Relaxed surfaces of MoO2 (Pnma)

Miller indices refer to the conventional cell with roughly a = 9.7 Å, b = 8.4 Å, c = 4.7 Å. A slab's termination, or an adsorbate's site, needn't be the most stable one. Unless it was free, the lattice is the bulk crystal's, which may come from another functional.

A (011) slab (24 Mo and 48 O atoms), relaxed in RPBE:
72
Lattice="9.8307 0 0 0 9.7774 0 0 0 23.4339" pbc="T T F"
O 5.85 6.71 7.176
O 0.935 7.956 7.176
O 2.297 5.621 7.696
O 7.213 9.045 7.696
Mo 4.182 6.204 8.087
Mo 9.097 8.462 8.087
O 2.297 0.42 8.342
O 7.212 4.469 8.342
Mo 0.704 6.339 8.491
Mo 5.619 8.327 8.491
O 8.51 6.755 8.631
O 3.595 7.911 8.631
O 8.443 1.935 9.04
O 3.528 2.953 9.04
Mo 6.556 6.009 9.073
Mo 1.641 8.657 9.073
O 4.961 0.422 9.55
O 0.046 4.467 9.55
O 4.732 5.278 9.63
O 9.647 9.388 9.63
Mo 3.183 1.309 10.026
Mo 8.098 3.58 10.026
O 1.373 6.899 10.159
O 6.288 7.767 10.159
O 1.195 1.96 10.492
O 6.11 2.929 10.492
Mo 9.127 1.383 10.761
Mo 4.212 3.506 10.761
O 7.426 5.31 10.829
O 2.511 9.356 10.829
O 7.303 0.444 11.199
O 2.388 4.445 11.199
Mo 5.366 1.279 11.293
Mo 0.45 3.609 11.293
O 3.759 6.843 11.533
O 8.674 7.823 11.533
O 3.577 1.955 11.901
O 8.492 2.934 11.901
Mo 1.97 6.168 12.141
Mo 6.885 8.498 12.141
O 0.032 5.333 12.235
O 4.947 9.333 12.235
O 9.74 0.421 12.604
O 4.825 4.468 12.604
Mo 8.039 6.272 12.673
Mo 3.124 8.394 12.673
O 6.14 6.849 12.941
O 1.225 7.817 12.941
O 5.963 2.01 13.275
O 1.047 2.879 13.275
Mo 4.153 6.197 13.408
Mo 9.068 8.469 13.408
O 2.603 0.389 13.804
O 7.519 4.5 13.804
O 2.374 5.31 13.883
O 7.289 9.356 13.883
Mo 0.779 1.121 14.361
Mo 5.694 3.768 14.361
O 8.723 6.824 14.394
O 3.807 7.842 14.394
O 8.656 1.867 14.803
O 3.741 3.022 14.803
Mo 6.632 1.451 14.943
Mo 1.716 3.438 14.943
O 5.038 5.309 15.092
O 0.123 9.357 15.092
Mo 3.154 1.316 15.347
Mo 8.069 3.573 15.347
O 5.038 0.732 15.738
O 0.123 4.156 15.738
O 1.485 1.821 16.258
O 6.401 3.067 16.258

A (011) slab with H added as an adsorbate (1 H, 24 Mo and 48 O atoms, net moment 1 μB), relaxed in RPBE with the first 46 atoms held:
73
Lattice="0 9.7774 0 -9.8307 0 0 0 0 23.4339" pbc="T T F"
O -3.981 6.71 5.926
O -8.896 7.956 5.926
O -7.533 5.621 6.446
O -2.618 9.045 6.446
Mo -5.649 6.204 6.837
Mo -0.734 8.462 6.837
O -7.534 0.42 7.092
O -2.618 4.469 7.092
Mo -9.127 6.339 7.241
Mo -4.212 8.327 7.241
O -1.321 6.755 7.381
O -6.236 7.911 7.381
O -1.387 1.935 7.79
O -6.303 2.953 7.79
Mo -3.274 6.009 7.823
Mo -8.19 8.657 7.823
O -4.869 0.422 8.3
O -9.785 4.467 8.3
O -5.099 5.278 8.38
O -0.183 9.388 8.38
Mo -6.648 1.309 8.776
Mo -1.733 3.58 8.776
O -8.458 6.899 8.909
O -3.543 7.767 8.909
O -8.636 1.96 9.242
O -3.72 2.929 9.242
Mo -0.704 1.383 9.511
Mo -5.619 3.506 9.511
O -2.405 5.31 9.579
O -7.32 9.356 9.579
O -2.527 0.444 9.949
O -7.443 4.445 9.949
Mo -4.465 1.279 10.043
Mo -9.381 3.609 10.043
O -6.072 6.843 10.283
O -1.157 7.823 10.283
O -6.254 1.955 10.651
O -1.339 2.934 10.651
Mo -7.861 6.168 10.891
Mo -2.946 8.498 10.891
O -9.799 5.333 10.985
O -4.884 9.333 10.985
O -0.091 0.421 11.354
O -5.006 4.468 11.354
Mo -1.792 6.272 11.423
Mo -6.707 8.394 11.423
O -3.695 6.854 11.688
O -8.605 7.813 11.678
O -3.85 2.007 11.978
O -8.795 2.868 12.023
Mo -5.676 6.205 12.133
Mo -0.752 8.466 12.152
O -7.233 0.389 12.524
O -2.35 4.537 12.561
O -7.441 5.309 12.628
O -2.529 9.354 12.639
Mo -9.053 1.114 13.135
Mo -4.069 3.662 13.088
O -1.101 6.821 13.138
O -6.04 7.838 13.143
O -6.048 3.041 13.604
Mo -3.193 1.41 13.662
Mo -8.093 3.45 13.672
O -1.169 1.776 13.79
O -9.633 9.308 13.838
O -4.735 5.407 13.91
Mo -6.681 1.314 14.077
Mo -1.72 3.6 14.126
O -4.743 0.674 14.442
O -9.632 4.184 14.461
H -5.089 5.511 14.804
O -8.321 1.821 15.012
O -3.435 2.998 14.967

A (011) slab with H added as an adsorbate (1 H, 24 Mo and 48 O atoms, net moment 1 μB), relaxed in RPBE with the first 46 atoms held:
73
Lattice="0 9.7774 0 -9.8307 0 0 0 0 23.4339" pbc="T T F"
O -3.981 6.71 5.926
O -8.896 7.956 5.926
O -7.533 5.621 6.446
O -2.618 9.045 6.446
Mo -5.649 6.204 6.837
Mo -0.734 8.462 6.837
O -7.534 0.42 7.092
O -2.618 4.469 7.092
Mo -9.127 6.339 7.241
Mo -4.212 8.327 7.241
O -1.321 6.755 7.381
O -6.236 7.911 7.381
O -1.387 1.935 7.79
O -6.303 2.953 7.79
Mo -3.274 6.009 7.823
Mo -8.19 8.657 7.823
O -4.869 0.422 8.3
O -9.785 4.467 8.3
O -5.099 5.278 8.38
O -0.183 9.388 8.38
Mo -6.648 1.309 8.776
Mo -1.733 3.58 8.776
O -8.458 6.899 8.909
O -3.543 7.767 8.909
O -8.636 1.96 9.242
O -3.72 2.929 9.242
Mo -0.704 1.383 9.511
Mo -5.619 3.506 9.511
O -2.405 5.31 9.579
O -7.32 9.356 9.579
O -2.527 0.444 9.949
O -7.443 4.445 9.949
Mo -4.465 1.279 10.043
Mo -9.381 3.609 10.043
O -6.072 6.843 10.283
O -1.157 7.823 10.283
O -6.254 1.955 10.651
O -1.339 2.934 10.651
Mo -7.861 6.168 10.891
Mo -2.946 8.498 10.891
O -9.799 5.333 10.985
O -4.884 9.333 10.985
O -0.091 0.421 11.354
O -5.006 4.468 11.354
Mo -1.792 6.272 11.423
Mo -6.707 8.394 11.423
O -3.694 6.855 11.698
O -8.605 7.813 11.682
O -3.848 2.008 11.979
O -8.79 2.866 12.025
Mo -5.68 6.201 12.135
Mo -0.749 8.467 12.151
O -7.229 0.387 12.526
O -2.36 4.55 12.576
O -7.444 5.308 12.625
O -2.528 9.353 12.638
Mo -9.046 1.115 13.136
Mo -4.077 3.66 13.092
O -1.11 6.825 13.143
O -6.024 7.841 13.139
O -6.044 3.029 13.579
Mo -3.186 1.41 13.66
Mo -8.085 3.453 13.673
O -1.161 1.775 13.786
O -9.633 9.309 13.835
O -4.837 5.381 13.94
Mo -6.676 1.313 14.079
Mo -1.717 3.595 14.124
O -4.734 0.671 14.438
O -9.634 4.184 14.452
H -4.365 5.992 14.525
O -8.318 1.821 15.011
O -3.428 2.992 14.967

A (011) slab with H added as an adsorbate (1 H, 24 Mo and 48 O atoms, net moment 1 μB), relaxed in RPBE with the first 46 atoms held:
73
Lattice="0 9.7774 0 -9.8307 0 0 0 0 23.4339" pbc="T T F"
O -3.981 6.71 5.926
O -8.896 7.956 5.926
O -7.533 5.621 6.446
O -2.618 9.045 6.446
Mo -5.649 6.204 6.837
Mo -0.734 8.462 6.837
O -7.534 0.42 7.092
O -2.618 4.469 7.092
Mo -9.127 6.339 7.241
Mo -4.212 8.327 7.241
O -1.321 6.755 7.381
O -6.236 7.911 7.381
O -1.387 1.935 7.79
O -6.303 2.953 7.79
Mo -3.274 6.009 7.823
Mo -8.19 8.657 7.823
O -4.869 0.422 8.3
O -9.785 4.467 8.3
O -5.099 5.278 8.38
O -0.183 9.388 8.38
Mo -6.648 1.309 8.776
Mo -1.733 3.58 8.776
O -8.458 6.899 8.909
O -3.543 7.767 8.909
O -8.636 1.96 9.242
O -3.72 2.929 9.242
Mo -0.704 1.383 9.511
Mo -5.619 3.506 9.511
O -2.405 5.31 9.579
O -7.32 9.356 9.579
O -2.527 0.444 9.949
O -7.443 4.445 9.949
Mo -4.465 1.279 10.043
Mo -9.381 3.609 10.043
O -6.072 6.843 10.283
O -1.157 7.823 10.283
O -6.254 1.955 10.651
O -1.339 2.934 10.651
Mo -7.861 6.168 10.891
Mo -2.946 8.498 10.891
O -9.799 5.333 10.985
O -4.884 9.333 10.985
O -0.091 0.421 11.354
O -5.006 4.468 11.354
Mo -1.792 6.272 11.423
Mo -6.707 8.394 11.423
O -3.689 6.852 11.698
O -8.607 7.813 11.69
O -3.848 2.01 11.972
O -8.787 2.851 12.006
Mo -5.677 6.185 12.163
Mo -0.756 8.467 12.153
O -7.273 0.369 12.55
O -2.323 4.565 12.623
O -7.451 5.291 12.624
O -2.526 9.368 12.636
Mo -9.078 1.128 13.135
Mo -4.106 3.726 13.081
O -1.091 6.832 13.137
O -6.019 7.835 13.144
O -6.066 2.967 13.506
Mo -8.072 3.457 13.641
Mo -3.223 1.389 13.654
O -4.839 5.241 13.825
O -9.692 9.346 13.846
O -1.233 1.851 13.907
Mo -6.722 1.302 14.094
Mo -1.714 3.693 14.201
O -9.627 4.22 14.342
O -4.766 0.687 14.399
O -8.36 1.849 14.998
O -3.413 2.952 14.969
H -1.809 4.447 15.727
